Relaxed structures from a DFT study of these cases:
- bis(ethylcyclopentadienyl)ruthenium adsorbed on a full inhibitor layer of aniline (bound by aniline → C6H6N* + ½ H2; 2.6 per nm²) on bare Mo(110)
- the reaction Ru(EtCp)2 → C14H17Ru* + H* (by C-H scission; Ru(EtCp)2 = bis(ethylcyclopentadienyl)ruthenium) at a full inhibitor layer of aniline (bound by aniline → C6H6N* + ½ H2; 2.6 per nm²) on bare Mo(110)
- the reaction [C6H5N]H* + Ru(EtCp)2 → [C6H5N]Ru(EtCp)* + EtCpH (Ru(EtCp)2 = bis(ethylcyclopentadienyl)ruthenium) at a full inhibitor layer of aniline (bound by aniline → C6H6N* + ½ H2; 2.6 per nm²) on bare Mo(110)
- the reaction Ru(EtCp)2 → Ru(EtCp)* + EtCp* (Ru(EtCp)2 = bis(ethylcyclopentadienyl)ruthenium) at a full inhibitor layer of aniline (bound by aniline → C6H6N* + ½ H2; 2.6 per nm²) on bare Mo(110)
- bis(ethylcyclopentadienyl)ruthenium adsorbed on a full inhibitor layer of aniline (bound by aniline → C6H6N* + ½ H2; 2.6 per nm²), less one molecule per cell, on bare Mo(110)
- the reaction Ru(EtCp)2 → C14H17Ru* + H* (by C-H scission; Ru(EtCp)2 = bis(ethylcyclopentadienyl)ruthenium) at a full inhibitor layer of aniline (bound by aniline → C6H6N* + ½ H2; 2.6 per nm²), less one molecule per cell, on bare Mo(110)

They can include metastable forms and reference structures, such as a clean host or a free molecule. Learned potentials proposed many of the starting structures, and made any amorphous part.

A slab (C38H42Mo88N4Ru), relaxed in r2SCAN+rVV10 with the first 44 atoms held:
173
Lattice="12.9631 0 0 -6.1003 11.8623 0 0 0 30" pbc="T T F"
Mo 6.482 0 6
Mo 9.15 0.539 6
Mo 11.819 1.078 6
Mo 1.525 1.618 6
Mo 4.194 2.157 6
Mo 6.863 2.696 6
Mo 9.532 3.235 6
Mo -0.762 3.774 6
Mo 1.906 4.314 6
Mo 4.575 4.853 6
Mo 7.244 5.392 6
Mo -3.05 5.931 6
Mo -0.381 6.47 6
Mo 2.288 7.01 6
Mo 4.957 7.549 6
Mo 7.625 8.088 6
Mo -2.669 8.627 6
Mo 0 9.166 6
Mo 2.669 9.706 6
Mo 5.338 10.245 6
Mo -4.957 10.784 6
Mo -2.288 11.323 6
Mo 0 0 8.223
Mo 2.669 0.539 8.223
Mo 5.338 1.078 8.223
Mo 8.007 1.618 8.223
Mo 10.676 2.157 8.223
Mo 0.381 2.696 8.223
Mo 3.05 3.235 8.223
Mo 5.719 3.774 8.223
Mo 8.388 4.314 8.223
Mo -1.906 4.853 8.223
Mo 0.763 5.392 8.223
Mo 3.431 5.931 8.223
Mo 6.1 6.47 8.223
Mo 8.769 7.01 8.223
Mo -1.525 7.549 8.223
Mo 1.144 8.088 8.223
Mo 3.813 8.627 8.223
Mo 6.482 9.166 8.223
Mo -3.813 9.706 8.223
Mo -1.144 10.245 8.223
Mo 1.525 10.784 8.223
Mo 4.194 11.323 8.223
Mo 11.821 1.064 10.44
Mo 1.515 1.598 10.377
Mo 6.867 2.681 10.439
Mo 9.538 3.233 10.439
Mo 4.587 4.856 10.429
Mo 2.289 6.996 10.439
Mo 4.946 7.53 10.378
Mo -2.666 8.612 10.44
Mo 0.005 9.164 10.44
Mo -4.945 10.787 10.429
Mo 6.475 0.045 10.462
Mo 9.175 0.539 10.515
Mo 4.187 2.156 10.477
Mo -0.791 3.8 10.458
Mo 1.915 4.309 10.473
Mo 7.233 5.409 10.456
Mo -3.057 5.974 10.463
Mo -0.359 6.47 10.518
Mo 7.617 8.086 10.475
Mo 2.641 9.731 10.458
Mo 5.347 10.24 10.472
Mo -2.299 11.339 10.456
Mo 0.498 2.656 12.546
Mo 8.463 4.294 12.532
Mo 3.928 8.588 12.548
Mo -1.067 10.226 12.527
Mo 2.71 0.546 12.61
Mo 3.031 3.252 12.575
Mo 5.643 3.767 12.631
Mo -1.858 4.832 12.606
Mo 3.437 5.921 12.64
Mo 6.141 6.48 12.607
Mo 6.46 9.184 12.573
Mo -3.894 9.694 12.628
Mo 1.575 10.766 12.605
Mo -6.093 11.852 12.64
Mo 7.984 1.695 12.738
Mo 10.757 2.137 12.713
Mo -1.552 7.629 12.747
Mo 1.224 8.068 12.712
Mo 5.331 1.029 12.787
Mo 0.706 5.445 12.759
Mo 8.76 6.962 12.798
Mo 4.139 11.374 12.758
N 7.353 5.899 14.343
N -2.173 11.813 14.334
N -0.702 4.609 14.395
N 2.727 10.542 14.396
C 7.078 4.478 14.484
C -2.459 10.394 14.474
C -0.634 3.183 14.565
C 2.79 9.115 14.567
C 0.786 1.148 14.717
C 0.687 2.603 14.711
C 8.168 3.533 14.694
C 4.209 7.08 14.723
C 4.111 8.535 14.715
C -1.375 9.436 14.668
C 11.283 0.935 14.797
C 6.565 1.641 14.828
C 5.474 2.61 14.795
C 5.744 4.024 14.795
C 1.744 6.866 14.793
C -4.068 8.534 14.813
C -3.791 9.948 14.794
C 12.599 0.31 14.863
C 7.92 2.129 14.935
C 11.153 2.38 14.854
C 3.06 6.241 14.863
C -2.986 7.557 14.852
C -1.626 8.038 14.939
C 1.614 8.312 14.853
H -0.439 9.86 15.009
H 1.738 0.76 15.065
H 9.097 3.963 15.051
H 5.161 6.689 15.067
H 3.948 0.405 15.25
H 4.522 2.324 15.23
H 1.462 3.193 15.199
H -0.919 5.122 15.25
H 7.936 8.261 15.244
H 4.884 9.126 15.202
H -4.495 10.63 15.243
H 10.482 0.369 15.268
H 6.366 0.684 15.296
H 5.036 4.7 15.25
H 0.942 6.3 15.26
H 7.367 6.363 15.255
H -3.185 6.6 15.325
H 2.524 11.058 15.253
H 10.355 2.82 15.435
H 3.145 5.308 15.411
H 0.814 8.747 15.435
H 6.586 11.238 15.41
H 8.626 1.572 15.541
H -0.918 7.492 15.553
H 0.62 10.807 16.584
H -2.412 9.932 17.53
C 2.828 0.139 17.642
C -2.255 10.997 17.625
C 0.352 10.955 17.64
H -4.338 11.835 17.586
C 3.472 1.413 17.732
C -0.976 11.64 17.705
C 4.884 1.191 17.771
H 5.64 1.959 17.82
H 2.978 2.373 17.759
H 7.749 0.819 17.867
H 0.25 9.949 18.06
H 2.415 11.145 18.273
C 1.481 11.707 18.332
H -4.214 9.523 19.316
H 7.343 0.013 19.384
Ru 3.964 0.229 19.496
H 8.32 8.138 20.335
C -4.355 9.19 20.346
H -2.275 8.777 20.738
H 7.776 9.756 20.768
H 1.604 0.158 21.222
C -3.078 9.395 21.151
C -2.606 10.814 21.202
C 2.682 0.131 21.257
H -0.383 10.585 21.288
C -1.241 11.241 21.287
C 4.887 0.803 21.389
C 3.538 1.268 21.37
H 3.22 2.296 21.438
H 5.768 1.418 21.476
H -3.237 9.042 22.178

A slab (C38H42Mo88N4Ru), relaxed in r2SCAN+rVV10 with the first 44 atoms held:
173
Lattice="12.9631 0 0 -6.1003 11.8623 0 0 0 30" pbc="T T F"
Mo 6.482 0 6
Mo 9.15 0.539 6
Mo 11.819 1.078 6
Mo 1.525 1.618 6
Mo 4.194 2.157 6
Mo 6.863 2.696 6
Mo 9.532 3.235 6
Mo -0.762 3.774 6
Mo 1.906 4.314 6
Mo 4.575 4.853 6
Mo 7.244 5.392 6
Mo -3.05 5.931 6
Mo -0.381 6.47 6
Mo 2.288 7.01 6
Mo 4.957 7.549 6
Mo 7.625 8.088 6
Mo -2.669 8.627 6
Mo 0 9.166 6
Mo 2.669 9.706 6
Mo 5.338 10.245 6
Mo -4.957 10.784 6
Mo -2.288 11.323 6
Mo 0 0 8.223
Mo 2.669 0.539 8.223
Mo 5.338 1.078 8.223
Mo 8.007 1.618 8.223
Mo 10.676 2.157 8.223
Mo 0.381 2.696 8.223
Mo 3.05 3.235 8.223
Mo 5.719 3.774 8.223
Mo 8.388 4.314 8.223
Mo -1.906 4.853 8.223
Mo 0.763 5.392 8.223
Mo 3.431 5.931 8.223
Mo 6.1 6.47 8.223
Mo 8.769 7.01 8.223
Mo -1.525 7.549 8.223
Mo 1.144 8.088 8.223
Mo 3.813 8.627 8.223
Mo 6.482 9.166 8.223
Mo -3.813 9.706 8.223
Mo -1.144 10.245 8.223
Mo 1.525 10.784 8.223
Mo 4.194 11.323 8.223
Mo 11.821 1.064 10.44
Mo 1.515 1.599 10.377
Mo 6.867 2.681 10.439
Mo 9.538 3.233 10.438
Mo 4.587 4.856 10.43
Mo 2.289 6.996 10.439
Mo 4.946 7.53 10.378
Mo -2.665 8.612 10.439
Mo 0.005 9.164 10.439
Mo -4.944 10.788 10.43
Mo 6.475 0.044 10.462
Mo 9.175 0.538 10.515
Mo 4.187 2.156 10.477
Mo -0.791 3.799 10.458
Mo 1.916 4.309 10.473
Mo 7.233 5.408 10.456
Mo -3.057 5.974 10.464
Mo -0.359 6.47 10.518
Mo 7.617 8.086 10.474
Mo 2.64 9.731 10.458
Mo 5.347 10.24 10.472
Mo -2.298 11.339 10.456
Mo 0.499 2.656 12.545
Mo 8.463 4.294 12.532
Mo 3.928 8.588 12.547
Mo -1.067 10.226 12.528
Mo 2.71 0.547 12.61
Mo 3.031 3.251 12.576
Mo 5.643 3.766 12.631
Mo -1.857 4.831 12.606
Mo 3.437 5.922 12.641
Mo 6.141 6.481 12.607
Mo 6.46 9.183 12.573
Mo -3.894 9.692 12.627
Mo 1.575 10.765 12.605
Mo -6.093 11.852 12.642
Mo 7.984 1.696 12.736
Mo 10.756 2.135 12.713
Mo -1.551 7.628 12.747
Mo 1.223 8.067 12.712
Mo 5.331 1.028 12.786
Mo 0.707 5.445 12.758
Mo 8.761 6.961 12.795
Mo 4.14 11.374 12.758
N 7.355 5.895 14.34
N -2.172 11.807 14.332
N -0.701 4.608 14.395
N 2.727 10.542 14.396
C 7.079 4.474 14.482
C -2.458 10.389 14.472
C -0.634 3.182 14.564
C 2.791 9.115 14.567
C 0.787 1.148 14.72
C 0.688 2.603 14.711
C 8.169 3.529 14.693
C 4.211 7.081 14.721
C 4.112 8.536 14.714
C -1.375 9.431 14.668
C 11.285 0.934 14.797
C 6.565 1.639 14.829
C 5.475 2.607 14.798
C 5.745 4.021 14.795
C 1.747 6.865 14.793
C -2.987 7.553 14.849
C -4.068 8.53 14.811
C -3.791 9.944 14.791
C 12.602 0.31 14.865
C 7.921 2.125 14.932
C 11.154 2.379 14.854
C 3.063 6.241 14.863
C -1.627 8.033 14.938
C 1.615 8.31 14.853
H -0.439 9.854 15.01
H 1.74 0.76 15.068
H 9.099 3.959 15.05
H 5.164 6.691 15.065
H 3.959 0.398 15.248
H 4.523 2.32 15.233
H 1.462 3.194 15.198
H 7.935 8.258 15.241
H 4.884 9.128 15.201
H -4.493 10.627 15.24
H 10.484 0.367 15.267
H 6.367 0.679 15.294
H 5.038 4.697 15.251
H -0.916 5.121 15.251
H 0.946 6.297 15.26
H 7.375 6.359 15.252
H -3.186 6.596 15.322
H 2.528 11.058 15.254
H 10.357 2.818 15.437
H 3.15 5.308 15.412
H 0.814 8.743 15.435
H 6.588 11.238 15.411
H 8.629 1.566 15.533
H -0.919 7.486 15.553
H 0.641 10.785 16.555
H -2.341 9.876 17.508
C -2.204 10.942 17.621
C 0.406 10.971 17.613
H -4.306 11.724 17.609
C 2.854 0.057 17.662
H 7.752 0.884 17.706
C -0.942 11.616 17.699
C 4.882 1.158 17.795
C 3.465 1.345 17.77
H 5.618 1.945 17.848
H 2.947 2.291 17.816
H 0.36 9.982 18.078
H 2.482 11.258 18.165
C 1.532 11.793 18.226
H 7.425 0.149 19.276
Ru 4.005 0.147 19.515
H -1.131 8.778 19.535
H -0.02 7.809 20.517
C -0.809 8.561 20.555
H 0.596 10.183 20.768
H -1.658 8.122 21.083
H -3.3 9.896 21.136
C -0.32 9.827 21.248
C -2.747 10.818 21.221
C 2.783 0.261 21.322
H 1.73 0.493 21.331
C -1.32 10.94 21.258
C 5.078 0.472 21.387
C 3.851 1.2 21.426
H 6.068 0.895 21.464
H 3.749 2.269 21.53
H -0.046 9.589 22.283

A slab (C38H42Mo88N4Ru), relaxed in r2SCAN+rVV10 with the first 44 atoms held:
173
Lattice="12.9631 0 0 -6.1003 11.8623 0 0 0 30" pbc="T T F"
Mo 6.482 0 6
Mo 9.15 0.539 6
Mo 11.819 1.078 6
Mo 1.525 1.618 6
Mo 4.194 2.157 6
Mo 6.863 2.696 6
Mo 9.532 3.235 6
Mo -0.762 3.774 6
Mo 1.906 4.314 6
Mo 4.575 4.853 6
Mo 7.244 5.392 6
Mo -3.05 5.931 6
Mo -0.381 6.47 6
Mo 2.288 7.01 6
Mo 4.957 7.549 6
Mo 7.625 8.088 6
Mo -2.669 8.627 6
Mo 0 9.166 6
Mo 2.669 9.706 6
Mo 5.338 10.245 6
Mo -4.957 10.784 6
Mo -2.288 11.323 6
Mo 0 0 8.223
Mo 2.669 0.539 8.223
Mo 5.338 1.078 8.223
Mo 8.007 1.618 8.223
Mo 10.676 2.157 8.223
Mo 0.381 2.696 8.223
Mo 3.05 3.235 8.223
Mo 5.719 3.774 8.223
Mo 8.388 4.314 8.223
Mo -1.906 4.853 8.223
Mo 0.763 5.392 8.223
Mo 3.431 5.931 8.223
Mo 6.1 6.47 8.223
Mo 8.769 7.01 8.223
Mo -1.525 7.549 8.223
Mo 1.144 8.088 8.223
Mo 3.813 8.627 8.223
Mo 6.482 9.166 8.223
Mo -3.813 9.706 8.223
Mo -1.144 10.245 8.223
Mo 1.525 10.784 8.223
Mo 4.194 11.323 8.223
Mo 11.817 1.059 10.444
Mo 1.514 1.598 10.377
Mo 6.867 2.681 10.443
Mo 9.531 3.228 10.448
Mo 4.599 4.862 10.44
Mo 2.293 6.989 10.437
Mo 4.948 7.538 10.387
Mo -2.663 8.611 10.425
Mo 0.006 9.164 10.435
Mo -4.944 10.793 10.416
Mo 6.474 0.042 10.459
Mo 9.167 0.539 10.521
Mo 4.187 2.156 10.477
Mo -0.792 3.797 10.457
Mo 1.919 4.307 10.47
Mo 7.233 5.4 10.463
Mo -3.057 5.967 10.459
Mo -0.356 6.464 10.512
Mo 7.61 8.085 10.48
Mo 2.643 9.727 10.457
Mo 5.338 10.259 10.458
Mo -2.296 11.343 10.45
Mo 0.496 2.654 12.539
Mo 3.888 8.593 12.547
Mo -1.075 10.229 12.532
Mo 2.7 0.545 12.605
Mo 3.026 3.254 12.574
Mo 5.638 3.754 12.635
Mo 8.439 4.3 12.563
Mo -1.855 4.822 12.599
Mo 3.445 5.925 12.63
Mo 6.505 9.185 12.562
Mo -3.865 9.69 12.613
Mo 1.565 10.764 12.604
Mo 6.866 11.836 12.649
Mo 7.979 1.684 12.745
Mo 10.758 2.129 12.716
Mo 6.148 6.492 12.699
Mo 8.819 6.945 12.747
Mo -1.535 7.624 12.721
Mo 1.209 8.061 12.704
Mo 5.32 1.021 12.799
Mo 0.71 5.437 12.762
Mo 4.128 11.352 12.759
H 6.299 7.912 13.868
N 7.403 5.774 14.329
N -2.197 11.807 14.337
N -0.709 4.594 14.39
N 2.682 10.526 14.409
C 7.091 4.375 14.512
C -2.463 10.384 14.469
C -0.636 3.168 14.558
C 2.713 9.098 14.588
C 0.804 1.15 14.724
C 0.694 2.603 14.705
C 8.167 3.423 14.714
C -4.014 8.477 14.742
C 4.002 8.494 14.734
C -1.36 9.459 14.692
C 11.305 0.914 14.796
C 6.537 1.566 14.849
C 5.46 2.548 14.819
C 5.745 3.961 14.808
C 1.644 6.86 14.796
C 4.105 7.046 14.757
C -2.911 7.529 14.796
C -3.791 9.9 14.772
C 12.626 0.307 14.862
C 7.904 2.027 14.948
C 11.16 2.357 14.856
C 2.952 6.217 14.865
C -1.575 8.05 14.923
C 1.532 8.307 14.852
H 1.751 0.758 15.079
H 9.098 3.847 15.069
H 5.049 6.653 15.118
H 7.993 8.165 15.136
H 4.809 9.098 15.127
H -0.444 9.914 15.05
H 1.457 3.203 15.197
H -0.932 5.104 15.246
H 7.533 6.245 15.226
H 10.509 0.332 15.256
H 3.925 0.402 15.252
H 6.328 0.603 15.305
H 4.501 2.277 15.252
H 5.057 4.65 15.275
H 0.837 6.31 15.269
H -3.095 6.569 15.27
H -4.497 10.53 15.304
H 2.472 11.046 15.261
H 3.028 5.271 15.392
H 0.735 8.753 15.424
H 6.634 11.234 15.4
H 8.606 1.458 15.547
H 10.367 2.784 15.454
H -0.865 7.505 15.533
H 6.535 9.201 16.084
C 6.65 9.155 17.202
H 5.073 6.663 17.454
C 7.041 7.738 17.506
C 6.147 6.613 17.558
H 5.622 9.327 17.553
C 8.37 7.226 17.689
H -3.688 7.815 17.696
C 7.563 10.2 17.687
C 6.917 5.425 17.775
H -5.747 11.218 17.801
H 6.53 4.42 17.856
C 8.294 5.805 17.851
H 9.129 5.139 18.015
H -4.38 9.973 17.959
H 4.185 8.253 19.063
Ru 7.187 6.784 19.45
H 2.731 8.444 20.056
C 3.821 8.406 20.08
H 4.179 9.38 20.419
H 3.897 6.329 20.655
H 6.553 9.259 20.798
C 4.305 7.286 20.993
C 6.759 8.221 21.015
C 5.795 7.162 21.083
C 8.059 7.665 21.231
H -3.974 8.212 21.224
C 6.516 5.951 21.344
H 6.073 4.971 21.448
C 7.908 6.258 21.437
H 8.705 5.553 21.618
H 3.908 7.447 22.003

A slab (C38H42Mo88N4Ru), relaxed in r2SCAN+rVV10 with the first 44 atoms held:
173
Lattice="12.9631 0 0 -6.1003 11.8623 0 0 0 30" pbc="T T F"
Mo 6.482 0 6
Mo 9.15 0.539 6
Mo 11.819 1.078 6
Mo 1.525 1.618 6
Mo 4.194 2.157 6
Mo 6.863 2.696 6
Mo 9.532 3.235 6
Mo -0.762 3.774 6
Mo 1.906 4.314 6
Mo 4.575 4.853 6
Mo 7.244 5.392 6
Mo -3.05 5.931 6
Mo -0.381 6.47 6
Mo 2.288 7.01 6
Mo 4.957 7.549 6
Mo 7.625 8.088 6
Mo -2.669 8.627 6
Mo 0 9.166 6
Mo 2.669 9.706 6
Mo 5.338 10.245 6
Mo -4.957 10.784 6
Mo -2.288 11.323 6
Mo 0 0 8.223
Mo 2.669 0.539 8.223
Mo 5.338 1.078 8.223
Mo 8.007 1.618 8.223
Mo 10.676 2.157 8.223
Mo 0.381 2.696 8.223
Mo 3.05 3.235 8.223
Mo 5.719 3.774 8.223
Mo 8.388 4.314 8.223
Mo -1.906 4.853 8.223
Mo 0.763 5.392 8.223
Mo 3.431 5.931 8.223
Mo 6.1 6.47 8.223
Mo 8.769 7.01 8.223
Mo -1.525 7.549 8.223
Mo 1.144 8.088 8.223
Mo 3.813 8.627 8.223
Mo 6.482 9.166 8.223
Mo -3.813 9.706 8.223
Mo -1.144 10.245 8.223
Mo 1.525 10.784 8.223
Mo 4.194 11.323 8.223
Mo 11.815 1.064 10.435
Mo 1.539 1.572 10.407
Mo 6.877 2.695 10.422
Mo 9.54 3.235 10.439
Mo -0.786 3.796 10.45
Mo 4.582 4.858 10.425
Mo 2.283 7.001 10.435
Mo 4.948 7.529 10.377
Mo -4.956 10.773 10.422
Mo 6.472 0.036 10.46
Mo 9.173 0.538 10.511
Mo 4.194 2.165 10.455
Mo 1.914 4.309 10.471
Mo 7.238 5.407 10.452
Mo -3.044 5.975 10.461
Mo -0.359 6.475 10.523
Mo 7.62 8.086 10.471
Mo -2.667 8.624 10.454
Mo -0.018 9.176 10.474
Mo 2.631 9.729 10.461
Mo 5.343 10.238 10.465
Mo -2.291 11.321 10.476
Mo 0.495 2.661 12.521
Mo 8.469 4.291 12.545
Mo 3.927 8.586 12.532
Mo 2.69 0.56 12.557
Mo 3.022 3.262 12.578
Mo 5.653 3.776 12.608
Mo -1.848 4.824 12.6
Mo 3.438 5.919 12.643
Mo 6.137 6.468 12.601
Mo 6.477 9.182 12.577
Mo -1.091 10.265 12.646
Mo 1.548 10.756 12.619
Mo 6.832 11.834 12.644
Mo 5.353 1.063 12.667
Mo 8.008 1.699 12.724
Mo 10.766 2.127 12.717
Mo 0.706 5.444 12.745
Mo 1.225 8.066 12.721
Mo -3.904 9.699 12.654
Mo 4.142 11.349 12.737
Mo 8.768 6.958 12.773
Mo -1.566 7.654 12.782
N 7.377 5.825 14.311
N -0.66 4.583 14.381
N 2.766 10.518 14.376
C 7.079 4.41 14.46
C 0.901 1.128 14.601
C -0.561 3.158 14.552
C 2.835 9.091 14.562
C 0.784 2.593 14.66
C 8.157 3.442 14.68
C 4.262 7.062 14.714
C 4.16 8.518 14.698
C 12.72 0.289 14.844
C 11.4 0.899 14.805
C 6.498 1.605 14.762
C 5.434 2.592 14.757
C 5.734 3.993 14.78
C 1.8 6.837 14.794
C -2.998 7.41 14.847
C -4.088 8.372 14.75
C -1.417 9.309 14.775
H 1.878 0.725 14.91
C 7.867 2.042 14.917
C 11.239 2.339 14.855
C 3.118 6.221 14.864
C 1.665 8.279 14.855
C -3.833 9.811 14.854
C -1.632 7.866 14.954
H 4.466 2.276 15.129
H 9.083 3.845 15.077
H 5.218 6.675 15.055
H 7.901 8.071 15.13
H -0.429 9.624 15.079
H 6.231 0.636 15.166
H 1.551 3.173 15.176
H 5.044 4.687 15.232
H -0.872 5.092 15.24
H 7.488 6.274 15.224
H 4.936 9.112 15.179
H 2.649 11.042 15.242
H 10.609 0.312 15.266
H 1.001 6.264 15.258
H -3.214 6.43 15.264
H -4.638 10.35 15.336
H 10.435 2.765 15.443
H 3.205 5.284 15.406
H 0.858 8.697 15.434
C -2.505 10.158 15.416
H 6.732 11.229 15.401
H 8.547 1.465 15.536
H -0.934 7.275 15.545
H 0.727 10.902 15.989
N -2.454 10.96 16.389
H 1.977 0.362 17.023
H 3.779 2.339 17.016
C 0.551 10.843 17.05
H -0.463 8.849 17.285
C -0.062 9.739 17.744
H 7.524 10.285 17.691
H 7.469 0.913 17.799
C 3.578 1.605 17.783
H -3.987 9.305 17.767
C 2.271 0.87 17.941
Ru -1.293 11.542 18.02
C 0.902 11.824 18.007
H 1.442 1.519 18.272
C -4.798 9.718 18.369
H 7.574 8.901 18.788
C 4.305 1.537 18.988
C -3.401 11.743 19.002
H -0.874 7.308 19.091
H -2.287 8.363 19.134
C -0.087 10.031 19.128
H 5.13 2.168 19.286
C 0.498 11.333 19.286
C -4.254 10.614 19.479
C 3.754 0.45 19.745
C -1.447 7.988 19.723
H -5.103 11.035 20.039
C -0.579 9.136 20.22
H -3.686 10.015 20.2
H 0.612 11.854 20.227
H -1.843 7.411 20.559
H 4.1 0.117 20.715
H 0.293 8.735 20.751
H -1.126 9.733 20.957

A slab (C31H32Mo88N4Ru), relaxed in r2SCAN+rVV10 with the first 44 atoms held:
156
Lattice="12.9631 0 0 -6.1003 11.8623 0 0 0 30" pbc="T T F"
Mo 6.482 0 6
Mo 9.15 0.539 6
Mo 11.819 1.078 6
Mo 1.525 1.618 6
Mo 4.194 2.157 6
Mo 6.863 2.696 6
Mo 9.532 3.235 6
Mo -0.762 3.774 6
Mo 1.906 4.314 6
Mo 4.575 4.853 6
Mo 7.244 5.392 6
Mo -3.05 5.931 6
Mo -0.381 6.47 6
Mo 2.288 7.01 6
Mo 4.957 7.549 6
Mo 7.625 8.088 6
Mo -2.669 8.627 6
Mo 0 9.166 6
Mo 2.669 9.706 6
Mo 5.338 10.245 6
Mo -4.957 10.784 6
Mo -2.288 11.323 6
Mo 0 0 8.223
Mo 2.669 0.539 8.223
Mo 5.338 1.078 8.223
Mo 8.007 1.618 8.223
Mo 10.676 2.157 8.223
Mo 0.381 2.696 8.223
Mo 3.05 3.235 8.223
Mo 5.719 3.774 8.223
Mo 8.388 4.314 8.223
Mo -1.906 4.853 8.223
Mo 0.763 5.392 8.223
Mo 3.431 5.931 8.223
Mo 6.1 6.47 8.223
Mo 8.769 7.01 8.223
Mo -1.525 7.549 8.223
Mo 1.144 8.088 8.223
Mo 3.813 8.627 8.223
Mo 6.482 9.166 8.223
Mo -3.813 9.706 8.223
Mo -1.144 10.245 8.223
Mo 1.525 10.784 8.223
Mo 4.194 11.323 8.223
Mo 11.82 1.063 10.437
Mo 1.516 1.598 10.376
Mo 6.871 2.684 10.437
Mo 9.538 3.235 10.438
Mo 4.585 4.856 10.433
Mo 2.29 6.995 10.438
Mo 4.946 7.527 10.377
Mo 0.006 9.157 10.43
Mo -4.943 10.786 10.438
Mo 6.472 0.046 10.467
Mo 9.175 0.54 10.517
Mo 4.185 2.158 10.478
Mo -0.789 3.8 10.454
Mo 1.914 4.311 10.476
Mo 7.234 5.409 10.458
Mo -3.055 5.971 10.465
Mo -0.361 6.473 10.515
Mo 7.617 8.082 10.474
Mo -2.673 8.619 10.461
Mo 2.639 9.732 10.455
Mo 5.346 10.239 10.467
Mo -2.295 11.337 10.455
Mo 0.497 2.647 12.545
Mo 8.463 4.301 12.535
Mo 3.925 8.59 12.537
Mo -1.073 10.258 12.548
Mo 2.708 0.561 12.619
Mo 3.03 3.254 12.582
Mo 5.641 3.767 12.632
Mo -1.858 4.829 12.601
Mo 3.433 5.926 12.647
Mo 6.143 6.479 12.61
Mo 6.455 9.178 12.572
Mo -3.917 9.66 12.625
Mo 1.579 10.762 12.606
Mo 6.864 11.852 12.637
Mo 7.989 1.703 12.738
Mo 10.756 2.139 12.71
Mo -1.546 7.624 12.747
Mo 1.222 8.073 12.711
Mo 5.358 1.045 12.779
Mo 0.705 5.441 12.751
Mo 8.759 6.965 12.82
Mo 4.142 11.378 12.762
N -2.074 11.694 14.163
N -0.716 4.625 14.394
N 7.34 5.882 14.352
N 2.736 10.534 14.393
C 7.062 4.46 14.484
C -2.354 10.31 14.476
C -0.653 3.199 14.557
C 2.813 9.107 14.559
H -4.533 10.639 14.624
C 0.75 1.162 14.676
C 0.67 2.62 14.699
C 8.154 3.514 14.685
C 4.242 7.081 14.723
C 4.138 8.536 14.706
C -1.3 9.324 14.651
C 11.256 0.951 14.812
C 6.561 1.619 14.838
C 5.467 2.581 14.799
C 5.73 3.998 14.8
C 1.782 6.85 14.783
C 1.641 8.295 14.848
C 12.569 0.319 14.857
C 7.913 2.112 14.94
C 11.139 2.396 14.858
C 3.1 6.237 14.867
C -2.995 7.529 14.9
C -1.613 7.946 14.943
C -4.054 8.524 14.862
C -3.717 9.941 14.87
H 9.083 3.948 15.037
H -0.369 9.738 15.012
H 1.7 0.79 15.078
H 5.195 6.695 15.067
H 4.511 2.256 15.203
H 1.439 3.189 15.219
H -0.939 5.135 15.249
H 0.983 6.275 15.245
H 4.91 9.132 15.19
H 2.515 11.044 15.249
H 10.455 0.394 15.291
H 6.35 0.656 15.294
H 5.022 4.671 15.257
H 7.353 6.344 15.265
H 7.944 8.266 15.288
H 10.338 2.845 15.427
H 3.188 5.301 15.409
H -3.216 6.57 15.357
H 6.577 11.275 15.446
H 8.625 1.562 15.545
H -0.906 7.373 15.534
H 0.866 8.714 15.477
Ru -2.766 11.517 16.185
H 7.389 9.961 17.166
H 5.266 1.496 17.394
H 0.365 0.611 17.604
C 4.459 0.822 17.636
H 2.649 2.136 17.556
C 3.08 1.158 17.72
H -0.602 10.71 17.9
C -1.522 11.278 17.893
C 7.122 10.384 18.137
C -3.771 11.834 18.061
H 6.035 10.411 18.218
C -2.827 10.767 18.194
C -5.247 11.778 18.294
H -3.06 9.739 18.426
H 7.495 9.705 18.907
H 0.642 0.289 19.305
